Relaxed structures from a DFT study of interstitial Si at the C core of the basal 90° Shockley partial in SiC (P63mc)

They can include metastable forms and reference structures, such as a clean host or a free molecule. Learned potentials proposed many of the starting structures, and made any amorphous part.

The defect in the perfect supercell (C448Si449), relaxed in r2SCAN:
897
Lattice="18.6574 -20.1532 -1.5388 18.6574 20.1532 1.5388 0 0 12.3107" pbc="T T T"
Si 17.765 -17.677 -0.001
C 17.767 -15.769 -0.004
Si 15.99 -15.13 0.001
Si 21.332 -15.121 0.002
C 15.993 -13.238 0.002
C 21.326 -13.233 0
Si 14.215 -12.603 0.002
Si 19.547 -12.606 0.001
Si 24.881 -12.594 0.003
C 14.217 -10.708 0.002
C 19.546 -10.71 0.001
C 24.876 -10.701 0.002
Si 10.664 -10.079 0.002
Si 15.994 -10.085 0.001
Si 21.321 -10.083 0.002
Si 26.651 -10.078 0.002
C 10.667 -8.191 0.002
C 15.995 -8.195 0.002
C 21.32 -8.194 0.002
C 26.646 -8.19 0.002
Si 7.115 -7.557 0.002
Si 12.445 -7.562 0.002
Si 17.77 -7.564 0.002
Si 23.095 -7.561 0.002
Si 28.421 -7.559 0.002
C 7.124 -5.663 0.002
C 12.45 -5.667 0.002
C 17.772 -5.669 0.002
C 23.093 -5.666 0.002
C 28.416 -5.665 0.002
Si 5.349 -5.035 0.002
Si 10.676 -5.042 0.002
Si 15.998 -5.044 0.002
Si 21.318 -5.043 0.002
Si 26.639 -5.041 0.002
Si 31.958 -5.043 0.002
C 10.684 -3.153 0.002
C 15.999 -3.154 0.002
C 21.317 -3.153 0.002
C 26.633 -3.152 0.002
C 5.375 -3.146 0.002
C 31.941 -3.147 0.002
Si 3.608 -2.501 0.002
Si 8.912 -2.52 0.002
Si 14.226 -2.522 0.002
Si 19.543 -2.522 0.002
Si 24.86 -2.52 0.002
Si 30.163 -2.518 0.002
C 35.002 -0.71 0.001
C 3.618 -0.605 0.002
C 8.912 -0.624 0.002
C 14.226 -0.627 0.002
C 19.543 -0.626 0.002
C 24.858 -0.625 0.002
C 30.153 -0.626 0.002
Si 0.327 -0.084 0.003
Si 5.386 0.007 0.002
Si 10.684 -0.001 0.002
Si 15.999 -0.002 0.002
Si 21.316 -0.001 0.002
Si 26.631 0 0.002
Si 31.922 -0.006 0.002
C 18.663 -18.256 1.547
Si 20.45 -17.632 1.54
C 15.095 -15.738 1.545
C 20.44 -15.74 1.541
Si 18.657 -15.129 1.536
C 13.324 -13.229 1.541
C 18.657 -13.238 1.538
C 23.994 -13.224 1.542
Si 16.881 -12.604 1.54
Si 22.214 -12.6 1.54
C 11.551 -10.703 1.54
C 16.881 -10.709 1.54
C 22.21 -10.705 1.54
Si 13.329 -10.082 1.54
Si 18.657 -10.085 1.54
Si 23.986 -10.08 1.541
C 8.002 -8.189 1.54
C 13.331 -8.193 1.54
C 18.657 -8.195 1.54
C 23.983 -8.192 1.541
C 29.309 -8.191 1.541
Si 9.781 -7.56 1.541
Si 15.108 -7.563 1.54
Si 20.432 -7.563 1.54
Si 25.758 -7.56 1.541
C 9.788 -5.666 1.541
C 15.111 -5.668 1.54
C 20.432 -5.668 1.54
C 25.754 -5.665 1.541
C 31.076 -5.666 1.543
Si 8.014 -5.04 1.541
Si 13.337 -5.043 1.54
Si 18.658 -5.043 1.54
Si 23.979 -5.041 1.541
Si 29.299 -5.041 1.543
C 8.029 -3.152 1.542
C 13.341 -3.154 1.54
C 18.658 -3.154 1.54
C 23.975 -3.153 1.541
C 29.288 -3.152 1.545
Si 6.26 -2.517 1.545
Si 11.569 -2.521 1.541
Si 16.885 -2.522 1.54
Si 22.201 -2.521 1.54
Si 27.514 -2.52 1.543
C 6.262 -0.621 1.546
C 11.569 -0.626 1.541
C 16.884 -0.627 1.54
C 22.201 -0.626 1.541
C 27.511 -0.625 1.543
Si 8.031 0.002 1.543
Si 13.341 -0.002 1.54
Si 18.658 -0.001 1.54
Si 23.974 0 1.541
Si 29.282 -0.001 1.547
C 2.717 1.915 1.547
C 8.021 1.891 1.542
C 13.339 1.887 1.541
C 18.659 1.888 1.54
C 23.979 1.889 1.541
C 29.3 1.888 1.543
C 34.619 1.891 1.55
Si 4.483 2.539 1.542
Si 9.793 2.521 1.541
Si 15.113 2.519 1.541
Si 20.433 2.521 1.54
Si 25.755 2.521 1.541
Si 31.078 2.518 1.544
C 4.462 4.427 1.54
C 9.786 4.415 1.541
C 15.11 4.413 1.541
C 20.434 4.416 1.54
C 25.759 4.416 1.541
C 31.087 4.413 1.542
Si 8.009 5.041 1.541
Si 13.333 5.036 1.541
Si 18.659 5.039 1.54
Si 23.984 5.041 1.54
Si 29.312 5.037 1.541
C 8.001 6.928 1.541
C 13.328 6.923 1.541
C 18.658 6.928 1.54
C 23.986 6.93 1.54
C 29.316 6.926 1.541
Si 11.551 7.555 1.541
Si 16.881 7.556 1.54
Si 22.21 7.561 1.54
Si 27.54 7.558 1.54
C 11.545 9.449 1.541
C 16.878 9.451 1.54
C 22.211 9.457 1.54
C 27.543 9.452 1.54
Si 13.32 10.069 1.541
Si 18.655 10.077 1.54
Si 23.99 10.079 1.54
C 13.313 11.958 1.54
C 18.648 11.971 1.54
C 23.993 11.966 1.54
Si 15.088 12.58 1.54
Si 20.433 12.604 1.54
C 15.078 14.475 1.54
C 20.423 14.521 1.541
Si 18.578 14.987 1.541
Si 18.611 17.24 1.54
Si 16.339 17.631 1.541
Si 32.762 -2.519 1.592
C 32.739 -0.624 1.594
Si 2.806 0.04 1.589
Si 34.5 0.015 1.601
C 17.701 18.852 1.553
C 1.09 -0.555 1.656
Si 17.766 -17.632 3.081
C 17.766 -15.74 3.08
Si 15.988 -15.117 3.081
Si 21.329 -15.117 3.08
C 15.991 -13.23 3.08
C 21.325 -13.23 3.079
Si 14.214 -12.598 3.079
Si 19.546 -12.604 3.078
Si 24.88 -12.595 3.081
C 14.216 -10.705 3.079
C 19.545 -10.708 3.079
C 24.875 -10.702 3.08
Si 10.663 -10.079 3.079
Si 15.993 -10.083 3.079
Si 21.321 -10.083 3.079
Si 26.65 -10.079 3.08
C 10.667 -8.191 3.079
C 15.995 -8.194 3.079
C 21.32 -8.194 3.079
C 26.645 -8.191 3.08
Si 7.116 -7.558 3.08
Si 12.445 -7.561 3.079
Si 17.771 -7.564 3.079
Si 23.094 -7.561 3.079
Si 28.42 -7.561 3.08
C 7.126 -5.665 3.08
C 12.45 -5.667 3.079
C 17.772 -5.669 3.079
C 23.092 -5.667 3.079
C 28.414 -5.666 3.081
Si 5.353 -5.038 3.082
Si 10.676 -5.042 3.08
Si 15.998 -5.044 3.079
Si 21.318 -5.042 3.079
Si 26.638 -5.041 3.08
Si 31.952 -5.05 3.093
C 5.399 -3.152 3.099
C 10.685 -3.153 3.08
C 16 -3.155 3.079
C 21.316 -3.153 3.079
C 26.632 -3.152 3.082
C 31.916 -3.163 3.114
Si 3.647 -2.512 3.114
Si 8.914 -2.52 3.081
Si 14.227 -2.522 3.079
Si 19.543 -2.522 3.079
Si 24.858 -2.52 3.08
Si 30.154 -2.52 3.099
C 3.648 -0.618 3.119
C 8.914 -0.624 3.082
C 14.227 -0.627 3.079
C 19.542 -0.626 3.079
C 24.857 -0.625 3.08
C 30.145 -0.625 3.101
C 35.537 -0.616 3.051
Si 0.028 0.021 3.08
Si 5.398 0.008 3.099
Si 10.685 -0.001 3.08
Si 16 -0.002 3.079
Si 21.315 -0.001 3.079
Si 26.63 0 3.082
Si 31.908 0.007 3.114
C 5.364 1.897 3.083
C 10.68 1.888 3.08
C 15.999 1.887 3.079
C 21.319 1.889 3.079
C 26.639 1.889 3.081
C 31.959 1.894 3.091
Si 7.135 2.526 3.082
Si 12.453 2.519 3.08
Si 17.773 2.519 3.079
Si 23.093 2.521 3.079
Si 28.415 2.521 3.082
Si 33.742 2.525 3.089
C 7.123 4.419 3.08
C 12.447 4.413 3.08
C 17.772 4.415 3.079
C 23.096 4.416 3.079
C 28.422 4.415 3.08
Si 5.344 5.043 3.081
Si 10.671 5.038 3.08
Si 15.996 5.037 3.079
Si 21.321 5.041 3.079
Si 26.647 5.04 3.079
Si 31.976 5.037 3.081
C 10.665 6.926 3.08
C 15.993 6.926 3.079
C 21.322 6.93 3.079
C 26.651 6.928 3.079
Si 8.887 7.558 3.08
Si 14.215 7.553 3.079
Si 19.546 7.56 3.079
Si 24.875 7.56 3.079
Si 30.205 7.556 3.079
C 14.209 9.446 3.08
C 8.882 9.451 3.08
C 19.545 9.455 3.079
C 24.877 9.454 3.079
Si 10.657 10.073 3.08
Si 15.985 10.066 3.081
Si 21.322 10.082 3.079
Si 26.656 10.076 3.079
C 15.975 11.951 3.083
C 21.323 11.974 3.078
Si 12.426 12.591 3.081
Si 17.75 12.571 3.097
Si 23.107 12.6 3.079
C 17.726 14.454 3.114
C 23.113 14.492 3.079
Si 15.943 15.073 3.104
Si 21.339 15.129 3.088
C 21.452 17.007 3.126
C 15.863 16.945 3.158
Si 19.748 17.722 3.314
C 18.66 -18.261 4.618
Si 20.442 -17.635 4.618
C 15.098 -15.742 4.618
C 20.438 -15.741 4.618
Si 18.658 -15.118 4.618
C 13.325 -13.227 4.618
C 18.658 -13.231 4.618
C 23.992 -13.227 4.618
Si 16.881 -12.6 4.618
Si 22.213 -12.599 4.618
C 11.551 -10.703 4.618
C 16.881 -10.706 4.618
C 22.21 -10.705 4.618
Si 13.329 -10.081 4.618
Si 18.658 -10.084 4.618
Si 23.985 -10.08 4.618
C 8.002 -8.189 4.619
C 13.332 -8.193 4.618
C 18.658 -8.195 4.618
C 23.982 -8.192 4.618
C 29.307 -8.194 4.619
Si 9.781 -7.56 4.619
Si 15.108 -7.563 4.618
Si 20.433 -7.563 4.618
Si 25.756 -7.561 4.618
C 9.789 -5.666 4.619
C 15.112 -5.668 4.618
C 20.433 -5.668 4.618
C 25.751 -5.667 4.618
C 31.07 -5.672 4.626
Si 8.015 -5.04 4.62
Si 13.338 -5.043 4.618
Si 18.658 -5.043 4.618
Si 23.977 -5.042 4.618
Si 29.295 -5.044 4.623
C 8.037 -3.152 4.625
C 13.344 -3.154 4.618
C 18.658 -3.154 4.618
C 23.972 -3.153 4.618
C 29.28 -3.156 4.63
Si 6.27 -2.517 4.629
Si 11.572 -2.521 4.618
Si 16.885 -2.522 4.618
Si 22.2 -2.521 4.618
Si 27.51 -2.52 4.625
Si 32.851 -2.521 4.623
C 0.904 -0.618 4.627
C 6.272 -0.622 4.632
C 11.572 -0.626 4.617
C 16.884 -0.627 4.618
C 22.198 -0.626 4.618
C 27.507 -0.625 4.626
C 32.854 -0.625 4.619
Si 2.695 0.002 4.623
Si 8.037 0.002 4.625
Si 13.343 -0.002 4.618
Si 18.658 -0.001 4.618
Si 23.971 0 4.618
Si 29.278 0.002 4.63
Si 34.643 -0.003 4.613
C 2.681 1.89 4.619
C 8.021 1.891 4.621
C 13.34 1.887 4.618
C 18.659 1.888 4.618
C 23.977 1.89 4.618
C 29.298 1.891 4.623
C 34.643 1.887 4.619
Si 4.461 2.521 4.618
Si 9.794 2.521 4.62
Si 15.113 2.519 4.618
Si 20.433 2.521 4.618
Si 25.752 2.522 4.618
Si 31.076 2.525 4.624
C 4.452 4.415 4.618
C 9.785 4.415 4.619
C 15.11 4.413 4.618
C 20.435 4.416 4.618
C 25.758 4.417 4.618
C 31.085 4.417 4.621
Si 8.008 5.04 4.619
Si 13.334 5.037 4.619
Si 18.659 5.039 4.618
Si 23.983 5.041 4.618
Si 29.31 5.04 4.619
C 8.001 6.927 4.619
C 13.329 6.924 4.619
C 18.658 6.928 4.618
C 23.985 6.93 4.618
C 29.315 6.928 4.618
Si 11.551 7.555 4.619
Si 16.881 7.556 4.619
Si 22.21 7.562 4.618
Si 27.539 7.559 4.618
C 11.545 9.448 4.619
C 16.88 9.45 4.619
C 22.211 9.458 4.617
C 27.543 9.453 4.618
Si 13.32 10.07 4.619
Si 18.658 10.072 4.622
Si 23.99 10.079 4.618
C 13.312 11.956 4.621
C 18.658 11.958 4.624
C 23.993 11.968 4.618
Si 15.087 12.581 4.628
Si 20.434 12.602 4.618
C 15.07 14.468 4.639
C 20.435 14.5 4.617
Si 18.656 15.122 4.624
Si 16.881 17.647 4.603
C 18.666 17.014 4.682
Si 17.766 -17.632 6.156
C 17.766 -15.74 6.157
Si 15.988 -15.117 6.156
Si 21.329 -15.118 6.157
C 15.991 -13.23 6.157
C 21.325 -13.23 6.157
Si 14.214 -12.598 6.157
Si 19.546 -12.604 6.159
Si 24.88 -12.596 6.156
C 14.216 -10.705 6.157
C 19.545 -10.708 6.158
C 24.874 -10.702 6.157
Si 10.664 -10.079 6.157
Si 15.994 -10.083 6.158
Si 21.321 -10.083 6.157
Si 26.649 -10.08 6.157
C 10.668 -8.191 6.157
C 15.995 -8.195 6.157
C 21.319 -8.194 6.157
C 26.643 -8.192 6.157
Si 7.114 -7.556 6.157
Si 12.445 -7.562 6.157
Si 17.771 -7.564 6.157
Si 23.094 -7.561 6.157
Si 28.417 -7.563 6.157
C 7.121 -5.662 6.157
C 12.451 -5.668 6.157
C 17.772 -5.669 6.157
C 23.092 -5.667 6.157
C 28.407 -5.67 6.157
Si 5.346 -5.034 6.157
Si 10.678 -5.042 6.157
Si 15.998 -5.044 6.157
Si 21.317 -5.042 6.157
Si 26.634 -5.043 6.157
Si 31.967 -5.043 6.157
C 10.692 -3.154 6.157
C 16 -3.155 6.157
C 21.316 -3.153 6.157
C 26.623 -3.154 6.157
C 31.962 -3.154 6.157
C 5.362 -3.145 6.157
Si 3.584 -2.513 6.157
Si 8.924 -2.52 6.157
Si 14.228 -2.522 6.157
Si 19.543 -2.522 6.157
Si 24.854 -2.52 6.157
Si 30.181 -2.521 6.157
C 3.584 -0.62 6.157
C 8.925 -0.625 6.157
C 14.227 -0.627 6.157
C 19.542 -0.626 6.157
C 24.851 -0.625 6.157
C 30.184 -0.625 6.157
C 35.537 -0.624 6.157
Si 0.008 0.005 6.157
Si 5.365 0.002 6.157
Si 10.691 0 6.157
Si 16 -0.002 6.157
Si 21.315 -0.001 6.157
Si 26.621 0.001 6.157
Si 31.967 -0.001 6.157
C 5.351 1.89 6.157
C 10.682 1.889 6.157
C 16 1.887 6.157
C 21.318 1.889 6.157
C 26.635 1.891 6.157
C 31.971 1.889 6.157
Si 7.128 2.521 6.157
Si 12.454 2.519 6.157
Si 17.773 2.519 6.157
Si 23.093 2.521 6.157
Si 28.411 2.524 6.157
Si 33.752 2.516 6.157
C 7.119 4.415 6.157
C 12.448 4.414 6.157
C 17.773 4.414 6.157
C 23.096 4.416 6.157
C 28.42 4.418 6.157
Si 5.34 5.038 6.157
Si 10.672 5.038 6.157
Si 15.997 5.037 6.157
Si 21.322 5.04 6.157
Si 26.645 5.041 6.157
Si 31.978 5.039 6.157
C 10.665 6.926 6.157
C 15.994 6.925 6.157
C 21.323 6.929 6.157
C 26.65 6.929 6.157
Si 8.887 7.557 6.157
Si 14.217 7.555 6.157
Si 19.547 7.558 6.158
Si 24.874 7.561 6.157
Si 30.205 7.557 6.157
C 14.213 9.449 6.157
C 8.882 9.451 6.157
C 19.547 9.452 6.159
C 24.877 9.455 6.157
Si 10.657 10.072 6.157
Si 15.991 10.072 6.159
Si 21.323 10.081 6.157
Si 26.655 10.077 6.157
C 15.988 11.959 6.16
C 21.324 11.971 6.157
Si 12.424 12.589 6.16
Si 17.764 12.596 6.159
Si 23.104 12.601 6.157
C 17.762 14.492 6.158
C 23.109 14.496 6.157
Si 15.98 15.115 6.158
Si 21.331 15.124 6.158
C 15.981 17.007 6.151
C 21.347 17.014 6.162
Si 19.554 17.641 6.191
C 18.663 -18.256 7.69
Si 20.45 -17.632 7.696
C 15.095 -15.738 7.692
C 20.44 -15.74 7.696
Si 18.657 -15.129 7.7
C 13.324 -13.229 7.696
C 18.657 -13.238 7.699
C 23.993 -13.225 7.695
Si 16.881 -12.604 7.697
Si 22.214 -12.6 7.696
C 11.551 -10.703 7.696
C 16.881 -10.709 7.696
C 22.21 -10.706 7.696
Si 13.329 -10.082 7.697
Si 18.657 -10.085 7.697
Si 23.985 -10.08 7.696
C 8.002 -8.189 7.695
C 13.332 -8.194 7.696
C 18.657 -8.195 7.696
C 23.982 -8.192 7.696
C 29.307 -8.194 7.695
Si 9.781 -7.56 7.696
Si 15.108 -7.563 7.696
Si 20.432 -7.563 7.696
Si 25.756 -7.561 7.696
C 9.789 -5.666 7.695
C 15.112 -5.668 7.696
C 20.432 -5.668 7.696
C 25.751 -5.667 7.697
C 31.07 -5.672 7.688
Si 8.015 -5.04 7.695
Si 13.338 -5.043 7.696
Si 18.658 -5.043 7.696
Si 23.977 -5.042 7.696
Si 29.295 -5.044 7.691
C 8.036 -3.152 7.69
C 13.344 -3.154 7.697
C 18.658 -3.154 7.696
C 23.972 -3.153 7.697
C 29.28 -3.156 7.684
Si 6.27 -2.517 7.685
Si 11.572 -2.521 7.696
Si 16.885 -2.522 7.696
Si 22.2 -2.521 7.696
Si 27.51 -2.52 7.69
Si 32.851 -2.521 7.691
C 0.904 -0.618 7.687
C 6.272 -0.622 7.683
C 11.572 -0.626 7.697
C 16.884 -0.627 7.696
C 22.198 -0.626 7.696
C 27.507 -0.625 7.689
C 32.854 -0.625 7.695
Si 2.695 0.002 7.691
Si 8.037 0.002 7.689
Si 13.343 -0.002 7.697
Si 18.658 -0.001 7.696
Si 23.971 0 7.696
Si 29.278 0.002 7.684
Si 34.643 -0.003 7.7
C 2.681 1.89 7.696
C 8.021 1.891 7.694
C 13.34 1.887 7.696
C 18.659 1.888 7.696
C 23.977 1.889 7.696
C 29.298 1.891 7.691
C 34.643 1.887 7.696
Si 4.461 2.521 7.696
Si 9.793 2.521 7.695
Si 15.113 2.519 7.696
Si 20.433 2.52 7.696
Si 25.752 2.522 7.696
Si 31.076 2.525 7.69
C 4.452 4.415 7.697
C 9.785 4.415 7.695
C 15.11 4.413 7.696
C 20.435 4.416 7.696
C 25.758 4.417 7.696
C 31.085 4.417 7.693
Si 8.008 5.04 7.695
Si 13.334 5.037 7.696
Si 18.659 5.038 7.696
Si 23.983 5.041 7.696
Si 29.31 5.04 7.695
C 8 6.927 7.695
C 13.329 6.925 7.696
C 18.658 6.926 7.696
C 23.986 6.93 7.696
C 29.315 6.928 7.696
Si 11.552 7.556 7.696
Si 16.882 7.556 7.696
Si 22.21 7.561 7.696
Si 27.54 7.559 7.696
C 16.881 9.45 7.696
C 11.547 9.45 7.696
C 22.212 9.457 7.696
C 27.543 9.452 7.696
Si 13.324 10.072 7.696
Si 18.657 10.077 7.696
Si 23.99 10.08 7.696
C 13.32 11.96 7.696
C 18.657 11.967 7.696
C 23.992 11.969 7.696
Si 15.096 12.594 7.696
Si 20.435 12.602 7.696
C 15.091 14.49 7.696
C 20.437 14.498 7.696
Si 18.655 15.116 7.696
C 18.658 17.002 7.695
Si 16.875 17.633 7.695
Si 17.765 -17.677 9.238
C 17.768 -15.769 9.241
Si 15.99 -15.13 9.236
Si 21.331 -15.122 9.235
C 15.993 -13.238 9.235
C 21.326 -13.233 9.236
Si 14.216 -12.603 9.235
Si 19.547 -12.606 9.236
Si 24.881 -12.594 9.234
C 14.217 -10.708 9.235
C 19.546 -10.71 9.235
C 24.875 -10.701 9.234
Si 10.664 -10.079 9.235
Si 15.994 -10.085 9.235
Si 21.321 -10.083 9.235
Si 26.65 -10.079 9.234
C 10.667 -8.192 9.235
C 15.995 -8.196 9.235
C 21.32 -8.194 9.235
C 26.645 -8.191 9.235
Si 7.116 -7.558 9.235
Si 12.445 -7.562 9.235
Si 17.77 -7.564 9.235
Si 23.094 -7.561 9.235
Si 28.42 -7.561 9.234
C 7.126 -5.665 9.234
C 12.45 -5.667 9.235
C 17.772 -5.669 9.235
C 23.092 -5.667 9.235
C 28.414 -5.666 9.233
Si 5.353 -5.038 9.232
Si 10.676 -5.042 9.235
Si 15.998 -5.044 9.235
Si 21.318 -5.043 9.235
Si 26.638 -5.041 9.234
Si 31.952 -5.05 9.221
C 5.399 -3.152 9.215
C 10.685 -3.153 9.234
C 16 -3.155 9.235
C 21.316 -3.154 9.235
C 26.632 -3.152 9.233
C 31.916 -3.163 9.2
Si 3.647 -2.512 9.2
Si 8.914 -2.52 9.233
Si 14.227 -2.522 9.235
Si 19.543 -2.522 9.235
Si 24.858 -2.52 9.234
Si 30.155 -2.52 9.216
C 3.647 -0.618 9.196
C 8.914 -0.624 9.232
C 14.227 -0.627 9.235
C 19.542 -0.626 9.235
C 24.857 -0.625 9.234
C 30.145 -0.625 9.213
Si 0.028 0.021 9.234
Si 5.398 0.008 9.215
Si 10.685 -0.001 9.234
Si 16 -0.002 9.235
Si 21.315 -0.001 9.235
Si 26.63 0 9.232
Si 31.909 0.007 9.201
C 5.363 1.897 9.231
C 10.68 1.888 9.234
C 15.999 1.887 9.235
C 21.319 1.889 9.235
C 26.639 1.889 9.234
C 31.959 1.894 9.224
Si 7.135 2.525 9.232
Si 12.453 2.519 9.234
Si 17.773 2.519 9.235
Si 23.093 2.521 9.235
Si 28.415 2.521 9.232
Si 33.742 2.525 9.225
C 7.122 4.418 9.234
C 12.448 4.413 9.234
C 17.772 4.414 9.235
C 23.097 4.416 9.235
C 28.422 4.415 9.234
Si 5.344 5.043 9.233
Si 10.671 5.038 9.234
Si 15.996 5.037 9.235
Si 21.322 5.04 9.235
Si 26.647 5.04 9.235
Si 31.976 5.037 9.233
C 10.665 6.926 9.234
C 15.994 6.925 9.235
C 21.323 6.929 9.235
C 26.651 6.928 9.235
Si 8.887 7.557 9.234
Si 14.216 7.555 9.235
Si 19.547 7.558 9.234
Si 24.875 7.56 9.235
Si 30.205 7.556 9.235
C 14.213 9.449 9.235
C 8.881 9.45 9.234
C 19.547 9.452 9.233
C 24.877 9.455 9.235
Si 10.657 10.072 9.234
Si 15.991 10.072 9.233
Si 21.323 10.081 9.235
Si 26.656 10.076 9.235
C 15.988 11.959 9.232
C 21.324 11.971 9.235
Si 12.424 12.589 9.231
Si 17.764 12.596 9.233
Si 23.104 12.601 9.235
C 17.761 14.491 9.233
C 23.109 14.496 9.235
Si 15.98 15.115 9.233
Si 21.331 15.124 9.233
C 15.981 17.007 9.24
C 21.347 17.014 9.23
Si 19.554 17.641 9.199
C 35.537 -0.617 9.263
Si 32.762 -2.519 10.722
C 1.087 -0.556 10.659
C 32.74 -0.624 10.721
Si 2.804 0.04 10.726
Si 34.501 0.015 10.712
C 18.665 17.014 10.708
C 18.669 -18.349 10.774
Si 20.462 -17.648 10.774
C 20.437 -15.753 10.774
C 15.094 -15.745 10.774
Si 18.656 -15.133 10.774
C 13.325 -13.231 10.774
C 18.658 -13.241 10.774
C 23.995 -13.221 10.774
Si 16.882 -12.607 10.774
Si 22.215 -12.599 10.774
C 11.551 -10.704 10.774
C 16.881 -10.711 10.774
C 22.211 -10.705 10.774
Si 13.329 -10.083 10.774
Si 18.657 -10.085 10.774
Si 23.986 -10.08 10.774
C 8.002 -8.19 10.774
C 13.331 -8.194 10.774
C 18.657 -8.196 10.774
C 23.983 -8.191 10.774
C 29.309 -8.191 10.773
Si 9.781 -7.56 10.774
Si 15.108 -7.563 10.774
Si 20.432 -7.563 10.774
Si 25.758 -7.56 10.774
C 9.788 -5.666 10.773
C 15.111 -5.668 10.774
C 20.432 -5.668 10.774
C 25.754 -5.665 10.774
C 31.076 -5.666 10.771
Si 8.014 -5.04 10.773
Si 13.337 -5.043 10.774
Si 18.658 -5.043 10.774
Si 23.979 -5.041 10.774
Si 29.299 -5.041 10.771
C 8.029 -3.152 10.772
C 13.341 -3.154 10.774
C 18.658 -3.154 10.774
C 23.975 -3.153 10.774
C 29.288 -3.152 10.769
Si 6.26 -2.517 10.769
Si 11.569 -2.521 10.774
Si 16.885 -2.522 10.774
Si 22.201 -2.521 10.774
Si 27.514 -2.52 10.772
C 6.262 -0.621 10.768
C 11.569 -0.626 10.774
C 16.884 -0.627 10.774
C 22.201 -0.626 10.774
C 27.511 -0.625 10.771
Si 8.031 0.002 10.771
Si 13.341 -0.002 10.774
Si 18.658 -0.001 10.774
Si 23.974 0 10.773
Si 29.282 -0.001 10.767
C 2.716 1.915 10.768
C 8.021 1.891 10.772
C 13.339 1.887 10.773
C 18.659 1.888 10.774
C 23.979 1.889 10.774
C 29.3 1.888 10.771
C 34.619 1.891 10.764
Si 4.483 2.539 10.773
Si 9.793 2.521 10.773
Si 15.113 2.519 10.774
Si 20.433 2.521 10.774
Si 25.755 2.521 10.773
Si 31.078 2.518 10.77
C 4.462 4.427 10.774
C 9.786 4.415 10.773
C 15.11 4.413 10.774
C 20.435 4.416 10.774
C 25.759 4.416 10.774
C 31.087 4.413 10.773
Si 8.009 5.041 10.773
Si 13.333 5.036 10.773
Si 18.659 5.039 10.774
Si 23.984 5.041 10.774
Si 29.312 5.037 10.773
C 8.001 6.928 10.773
C 13.328 6.924 10.773
C 18.658 6.928 10.774
C 23.986 6.93 10.774
C 29.316 6.926 10.774
Si 11.551 7.555 10.773
Si 16.881 7.556 10.773
Si 22.21 7.561 10.774
Si 27.54 7.558 10.774
C 11.545 9.448 10.773
C 16.879 9.45 10.773
C 22.211 9.458 10.774
C 27.543 9.452 10.774
Si 13.32 10.07 10.773
Si 18.658 10.072 10.77
Si 23.99 10.079 10.774
C 13.312 11.956 10.771
C 18.658 11.958 10.767
C 23.993 11.967 10.773
Si 15.087 12.581 10.764
Si 20.434 12.602 10.773
C 15.07 14.468 10.753
C 20.435 14.5 10.774
Si 18.656 15.122 10.768
Si 16.881 17.646 10.786
Si 19.747 17.721 12.077
C 15.864 16.945 12.234
C 5.366 1.898 12.312
C 10.679 1.888 12.312
C 15.999 1.887 12.312
C 21.319 1.889 12.312
C 26.64 1.889 12.312
C 31.96 1.884 12.312
Si 7.137 2.525 12.312
Si 12.452 2.519 12.312
Si 17.773 2.519 12.312
Si 23.094 2.521 12.312
Si 28.417 2.519 12.312
Si 33.739 2.515 12.312
C 7.125 4.419 12.312
C 12.447 4.413 12.312
C 17.772 4.415 12.312
C 23.097 4.416 12.312
C 28.423 4.414 12.312
Si 5.348 5.047 12.312
Si 10.671 5.038 12.312
Si 15.996 5.037 12.312
Si 21.322 5.04 12.312
Si 26.648 5.039 12.312
Si 31.977 5.035 12.312
C 10.665 6.926 12.312
C 15.993 6.926 12.312
C 21.322 6.93 12.312
C 26.651 6.927 12.312
Si 8.887 7.558 12.312
Si 14.215 7.553 12.312
Si 19.546 7.559 12.313
Si 24.875 7.56 12.312
Si 30.206 7.555 12.312
C 14.209 9.446 12.312
C 8.882 9.451 12.312
C 19.545 9.455 12.313
C 24.878 9.454 12.312
Si 10.657 10.073 12.312
Si 15.985 10.066 12.311
Si 21.322 10.082 12.313
Si 26.656 10.076 12.312
C 15.975 11.951 12.308
C 21.323 11.974 12.313
Si 12.426 12.591 12.311
Si 17.751 12.571 12.295
Si 23.107 12.6 12.313
C 17.727 14.455 12.278
C 23.113 14.492 12.313
Si 15.943 15.073 12.288
Si 21.339 15.129 12.304
C 21.452 17.007 12.266
